Relaxed point defects in WTi2B6 (R-3m)

Each is one defect in a periodic cell, named by the atoms that it adds and removes. Nearby atoms may have rearranged, and its site needn't be the most stable one. Unless it was free, the lattice is the bulk crystal's, which may come from another functional.

One interstitial H atom (B12HTi4W2), relaxed in r2SCAN with the lattice free:
19
Lattice="-5.285 0.0051 -0.0024 2.6381 4.5769 0.0009 10.5612 6.0962 -6.4382" pbc="T T T"
W 10.541 6.12 -6.433
Ti 10.609 9.112 -6.413
H 8.818 9.11 -6.219
B 4.392 4.545 -4.791
B 6.183 4.543 -4.775
B 3.527 6.066 -4.809
B 7.062 6.074 -4.791
B 4.426 7.585 -4.783
B 6.17 7.602 -4.808
Ti 2.65 4.545 -3.222
Ti 5.291 6.067 -3.195
W 2.651 7.594 -3.214
B 3.528 3.012 -1.654
B 1.776 3.014 -1.609
B -0.871 4.552 -1.611
B 0.883 4.552 -1.607
B 1.761 6.071 -1.61
B 3.537 6.071 -1.606
Ti -2.649 1.464 -0.006
